Relaxed surfaces of Rh6Sn4B (P63/mmc)

Miller indices refer to the conventional cell with roughly a = 5.6 Å, c = 13.7 Å. A slab's termination, or an adsorbate's site, needn't be the most stable one. Unless it was free, the lattice is the bulk crystal's, which may come from another functional.

A (0001) slab (2 B, 12 Rh and 8 Sn atoms), relaxed in RPBE with the first 7 atoms held:
22
Lattice="5.6969 0 0 -2.8484 4.9336 0 0 0 26.1165" pbc="T T F"
B 0 0 10.661
Sn 2.848 1.645 11.721
Rh 0 1.654 11.964
Rh -1.416 4.107 11.964
Rh 1.416 4.107 11.964
Sn 0 0 14.153
Sn 0 3.289 14.153
Sn 2.848 1.645 7.083
Sn 0 0 7.199
Rh 1.441 0.832 9.364
Rh 4.256 0.832 9.364
Rh 2.848 3.269 9.364
Sn 0 3.289 9.594
Rh 0 1.665 16.31
Rh -1.407 4.101 16.31
Rh 1.407 4.101 16.31
Sn 2.848 1.645 16.55
B 0 0 17.643
Rh 1.458 0.842 18.792
Rh 4.239 0.842 18.792
Rh 2.848 3.25 18.792
Sn 0 3.289 18.892

A (0001) slab with CO added as an adsorbate (2 B, 1 C, 1 O, 12 Rh and 8 Sn atoms), relaxed in RPBE with the first 13 atoms held:
24
Lattice="5.6969 0 0 -2.8484 4.9336 0 0 0 26.1165" pbc="T T F"
Sn 2.848 1.645 5.833
Sn 0 0 5.949
Rh 1.441 0.832 8.114
Rh 4.256 0.832 8.114
Rh 2.848 3.269 8.114
Sn 0 3.289 8.344
B 0 0 9.411
Sn 2.848 1.645 10.471
Rh 0 1.654 10.714
Rh -1.416 4.107 10.714
Rh 1.416 4.107 10.714
Sn 0 0 12.903
Sn 0 3.289 12.903
Rh 0.123 1.655 15.073
Rh -1.477 4 15.072
Rh 1.354 4.212 15.074
Sn 2.849 1.644 15.247
B 0 0 16.39
Rh 1.557 0.762 17.538
Rh 4.259 0.965 17.541
Rh 2.733 3.204 17.539
Sn 0.001 3.288 17.493
C 2.848 1.644 19.032
O 2.845 1.643 20.214

A (0001) slab (2 B, 12 Rh and 8 Sn atoms), relaxed in RPBE with the first 13 atoms held:
22
Lattice="5.6969 0 0 -2.8484 4.9336 0 0 0 26.1165" pbc="T T F"
Sn 2.848 1.645 5.833
Sn 0 0 5.949
Rh 1.441 0.832 8.114
Rh 4.256 0.832 8.114
Rh 2.848 3.269 8.114
Sn 0 3.289 8.344
B 0 0 9.411
Sn 2.848 1.645 10.471
Rh 0 1.654 10.714
Rh -1.416 4.107 10.714
Rh 1.416 4.107 10.714
Sn 0 0 12.903
Sn 0 3.289 12.903
Rh 0.118 1.664 15.058
Rh -1.466 3.999 15.058
Rh 1.348 4.204 15.058
Sn 2.848 1.645 15.291
B 0 0 16.386
Rh 1.483 0.798 17.535
Rh 4.264 0.885 17.535
Rh 2.798 3.25 17.535
Sn 0 3.289 17.642
